Relaxed surfaces of Mo13As2 (I4/mmm)

Miller indices refer to the conventional cell with roughly a = 3.1 Å, c = 47.6 Å. A slab's termination, or an adsorbate's site, needn't be the most stable one. Unless it was free, the lattice is the bulk crystal's, which may come from another functional.

A (001) slab (2 As and 13 Mo atoms), relaxed in r2SCAN:
15
Lattice="3.1843 0 0 0 3.1843 0 0 0 35.8144" pbc="T T F"
As 0 0 7.242
Mo 1.592 1.592 8.561
Mo 0 0 10.112
Mo 1.592 1.592 11.65
Mo 0 0 13.214
Mo 1.592 1.592 14.78
Mo 0 0 16.346
Mo 1.592 1.592 17.907
Mo 0 0 19.469
Mo 1.592 1.592 21.034
Mo 0 0 22.601
Mo 1.592 1.592 24.165
Mo 0 0 25.702
Mo 1.592 1.592 27.253
As 0 0 28.573

A (112) slab (10 As and 65 Mo atoms), relaxed in r2SCAN:
75
Lattice="4.5033 0 0 0 23.3956 0 0 0 25.5883" pbc="T T F"
As 0 13.236 6.634
Mo 2.252 14.041 7.449
Mo 0 15.586 7.667
Mo 2.252 17.044 7.847
Mo 0 18.549 8.027
As 0 9.713 8.169
Mo 2.252 20.115 8.161
Mo 0 21.645 8.335
Mo 2.252 23.191 8.485
Mo 0 1.351 8.656
Mo 2.252 2.904 8.799
Mo 0 4.478 9.003
Mo 2.252 6.027 9.111
As 2.252 12.226 9.233
Mo 0 7.506 9.299
Mo 2.252 9.136 9.262
Mo 0 13.573 9.535
Mo 2.252 15.144 9.761
Mo 0 16.726 9.956
Mo 2.252 18.268 10.117
Mo 0 19.857 10.265
Mo 2.252 21.413 10.425
Mo 0 22.984 10.581
Mo 2.252 1.16 10.744
Mo 0 2.713 10.902
Mo 2.252 4.289 11.069
Mo 0 5.824 11.251
Mo 2.252 7.385 11.355
As 2.252 10.22 11.488
Mo 0 9.007 11.587
As 0 12.009 11.577
Mo 2.252 13.212 11.785
Mo 0 14.865 11.99
Mo 2.252 16.436 12.141
Mo 0 18.011 12.315
Mo 2.252 19.611 12.476
Mo 0 21.179 12.634
Mo 2.252 22.746 12.794
Mo 0 0.916 12.954
Mo 2.252 2.485 13.113
Mo 0 4.084 13.273
Mo 2.252 5.659 13.448
Mo 0 7.23 13.598
Mo 2.252 8.883 13.803
As 0 10.087 14.011
Mo 0 13.089 14.001
As 2.252 11.875 14.1
Mo 2.252 14.711 14.233
Mo 0 16.271 14.337
Mo 2.252 17.806 14.52
Mo 0 19.382 14.686
Mo 2.252 20.935 14.845
Mo 0 22.507 15.007
Mo 2.252 0.682 15.163
Mo 0 2.239 15.323
Mo 2.252 3.828 15.472
Mo 0 5.37 15.632
Mo 2.252 6.951 15.827
Mo 0 8.522 16.053
Mo 2.252 12.959 16.327
Mo 0 14.589 16.29
As 2.252 9.869 16.355
Mo 2.252 16.068 16.477
Mo 0 17.617 16.585
Mo 2.252 19.192 16.79
Mo 0 20.745 16.932
Mo 2.252 22.3 17.103
Mo 0 0.45 17.254
Mo 2.252 1.98 17.428
As 0 12.383 17.419
Mo 0 3.547 17.562
Mo 2.252 5.051 17.741
Mo 0 6.509 17.922
Mo 2.252 8.055 18.139
As 0 8.86 18.954

A (110) slab (10 As and 65 Mo atoms), relaxed in r2SCAN:
75
Lattice="4.5033 0 0 -2.2516 23.287 0 0 0 23.5865" pbc="T T F"
As 2.252 10.074 6.653
As 0 13.213 6.653
Mo 0 3.087 7.448
Mo 2.252 7.631 7.449
Mo 0 9.214 7.374
Mo 2.251 14.073 7.374
Mo -0.001 15.656 7.449
Mo 2.252 20.2 7.448
Mo 0 0 7.461
Mo 2.252 1.55 7.458
Mo 2.252 4.654 7.48
Mo 0.001 6.172 7.454
Mo 2.251 17.115 7.454
Mo 0 18.633 7.48
Mo 0 21.737 7.458
As 0 10.744 9.34
As 2.252 12.543 9.34
Mo 0 7.845 9.547
Mo 2.252 9.531 9.48
Mo 0 13.756 9.48
Mo 2.251 15.442 9.547
Mo 2.252 0 9.57
Mo 0 1.575 9.568
Mo 2.252 3.141 9.573
Mo 0 4.719 9.581
Mo 2.252 6.284 9.594
Mo 0 17.003 9.594
Mo 2.252 18.568 9.581
Mo 0 20.146 9.573
Mo 2.252 21.712 9.568
Mo 0 0 11.793
Mo 2.252 1.565 11.793
Mo 0 3.143 11.793
Mo 2.252 4.724 11.793
Mo 0 6.339 11.793
Mo 2.252 7.878 11.793
Mo 0 9.579 11.793
As 2.252 10.72 11.793
As 0 12.567 11.793
Mo 2.252 13.708 11.793
Mo 0 15.409 11.793
Mo 2.252 16.948 11.793
Mo 0 18.563 11.793
Mo 2.252 20.144 11.793
Mo 0 21.722 11.793
Mo 2.252 0 14.017
Mo 0 1.575 14.018
Mo 2.252 3.141 14.014
Mo 0 4.719 14.005
Mo 2.252 6.284 13.993
Mo 0 7.845 14.039
Mo 2.251 15.442 14.039
Mo 0 17.003 13.993
Mo 2.252 18.568 14.005
Mo 0 20.146 14.014
Mo 2.252 21.712 14.018
Mo 2.252 9.531 14.106
Mo 0 13.756 14.106
As 0 10.744 14.247
As 2.252 12.543 14.247
Mo 0 0 16.125
Mo 2.252 1.55 16.129
Mo 0 3.087 16.139
Mo 2.252 4.654 16.106
Mo 0.001 6.172 16.133
Mo 2.252 7.631 16.138
Mo -0.001 15.656 16.138
Mo 2.251 17.115 16.133
Mo 0 18.633 16.106
Mo 2.252 20.2 16.139
Mo 0 21.737 16.129
Mo 0 9.214 16.213
Mo 2.251 14.073 16.213
As 2.252 10.074 16.933
As 0 13.213 16.933

A (114) slab (10 As and 65 Mo atoms), relaxed in r2SCAN with the first 31 atoms held:
75
Lattice="4.5033 0 0 2.2516 23.7184 0 0 0 27.4543" pbc="T T F"
Mo 4.503 22.436 11.516
As 4.503 11.584 11.711
Mo 4.503 0.253 11.813
Mo 2.252 12.728 11.932
Mo 2.252 1.791 12.111
Mo 4.503 14.388 12.253
Mo 4.503 3.327 12.408
Mo 2.252 15.86 12.538
Mo 2.252 4.866 12.705
Mo 4.503 17.399 12.836
Mo 4.503 6.338 12.99
Mo 2.252 18.935 13.133
Mo 2.252 7.998 13.311
Mo 4.503 20.473 13.43
As 4.503 9.142 13.532
Mo 2.252 22.008 13.727
As 2.252 11.157 13.922
Mo 4.503 23.544 14.024
Mo 4.503 12.3 14.143
Mo 4.503 1.364 14.322
Mo 2.252 13.96 14.464
Mo 2.252 2.899 14.619
Mo 4.503 15.433 14.749
Mo 4.503 4.438 14.916
Mo 2.252 16.972 15.046
Mo 2.252 5.911 15.201
Mo 4.503 18.507 15.343
Mo 4.503 7.571 15.522
Mo 2.252 20.046 15.641
As 2.252 8.714 15.743
Mo 4.503 21.581 15.938
As 4.503 13.181 6.707
Mo 2.251 13.859 7.626
Mo 4.503 15.387 7.972
Mo 2.252 16.81 8.301
Mo 4.503 18.306 8.596
Mo 2.252 19.83 8.872
Mo 4.503 21.339 9.161
As 2.251 12.005 9.364
Mo 2.252 22.848 9.441
Mo 2.252 0.645 9.738
Mo 4.503 13.281 9.671
Mo 4.504 2.152 10.01
Mo 2.252 14.789 10.013
Mo 2.252 3.679 10.332
Mo 4.503 16.329 10.376
Mo 4.504 5.174 10.597
As 2.251 9.155 10.622
Mo 2.252 17.832 10.662
Mo 2.252 6.607 10.889
Mo 4.503 19.377 10.951
Mo 4.503 8.225 11.2
Mo 2.252 20.901 11.24
Mo 2.252 23.116 16.214
Mo 2.252 12.073 16.255
Mo 2.252 0.922 16.503
Mo 4.503 13.692 16.566
Mo 4.503 2.466 16.793
As 4.504 11.144 16.832
Mo 2.251 15.124 16.857
Mo 2.252 3.969 17.079
Mo 4.503 16.619 17.122
Mo 4.503 5.51 17.441
Mo 2.251 18.146 17.444
Mo 4.503 19.654 17.716
Mo 2.252 7.018 17.783
Mo 2.252 21.169 18.013
As 4.504 8.294 18.091
Mo 4.503 22.678 18.293
Mo 4.503 0.468 18.582
Mo 2.252 1.992 18.858
Mo 4.503 3.488 19.154
Mo 2.252 4.911 19.483
Mo 4.504 6.44 19.828
As 2.252 7.117 20.747
